Relaxed surfaces of GeBiO4 (I41/a)

Miller indices refer to the conventional cell with roughly a = 5.1 Å, c = 11.3 Å. A slab's termination, or an adsorbate's site, needn't be the most stable one. Unless it was free, the lattice is the bulk crystal's, which may come from another functional.

A (110) slab (6 Bi, 6 Ge and 24 O atoms), relaxed in r2SCAN+rVV10:
36
Lattice="6.6707 0 0 -2.9299 5.9928 0 0 0 26.2684" pbc="T T F"
O 0.514 4.192 7.963
O 1.044 1.286 8.065
Bi 1.818 5.862 8.713
Ge 0.125 2.738 8.766
O 0.614 0.196 8.927
O 5.153 2.143 8.854
O 3.161 0.593 9.974
O 1.041 2.729 10.283
Bi 3.575 2.899 10.531
Ge -1.329 5.958 10.464
O -1.297 4.235 10.724
O 2.636 5.254 10.665
O 4.964 1.712 11.855
O 1.099 0.751 11.963
Ge 2.084 5.96 12.203
Bi 0.201 3.007 12.266
O 2.603 3.199 12.575
O 0.517 5.207 12.575
O -1.577 3.783 13.693
O 3.008 5.79 13.693
Bi -1.26 5.982 14.002
Ge 3.528 3.029 14.066
O 0.771 2.245 14.305
O 3.577 1.284 14.413
O 0.238 4.754 15.545
O 2.975 3.735 15.604
Bi 4.966 0.097 15.737
Ge 0.27 3.031 15.804
O 0.829 0.267 15.986
O 5.38 2.403 16.295
O 1.256 2.8 17.342
O 3.389 0.853 17.414
Ge 1.745 0.258 17.502
Bi 3.793 3.127 17.555
O 0.827 1.711 18.203
O -1.574 4.797 18.305

A (112) slab (8 Bi, 8 Ge and 32 O atoms), relaxed in r2SCAN+rVV10:
48
Lattice="6.6707 0 0 0 7.0645 0 0 0 26.9334" pbc="T T F"
O 0.632 0.16 7.653
O 4.362 0.434 8.187
O 0.02 6.004 8.176
O 4.109 4.663 8.654
O 2.551 2.195 8.85
Bi 4.884 2.385 8.948
Bi 1.769 4.415 8.99
Ge 5.005 6.125 8.997
Ge 1.59 0.774 9.098
O 2.24 6.393 9.794
O 0.119 1.326 9.947
O 6.484 4.166 10.124
O 5.061 6.504 10.742
O 4.567 2.188 11.103
O 2.445 4.045 11.067
O 2.093 1.149 11.747
Ge 3.046 2.627 11.912
Ge 6.391 4.418 11.853
Bi 6.489 0.851 12.013
Bi 3.153 6.137 11.996
O 0.656 5.913 12.229
O 4.825 4.574 12.626
O 0.307 2.897 12.681
O 4.738 0.534 13.27
O 2.993 2.998 13.664
O 0.753 0.635 14.252
O 2.905 6.022 14.308
O 0.404 4.684 14.705
Bi 1.242 2.681 14.921
Bi 4.577 4.459 14.937
Ge 4.684 0.905 15.021
Ge 1.34 6.179 15.081
O 5.637 2.383 15.186
O 3.163 1.344 15.83
O 5.285 6.552 15.867
O 2.669 4.093 16.191
O 1.246 6.431 16.809
O 0.941 2.207 16.986
O 5.49 4.204 17.14
Ge 6.14 2.759 17.836
Ge 2.725 4.472 17.937
Bi 5.961 6.182 17.944
Bi 2.846 1.147 17.985
O 5.179 1.338 18.083
O 3.621 5.934 18.279
O 3.369 3.099 18.747
O 1.039 4.593 18.757
O 0.427 3.372 19.28
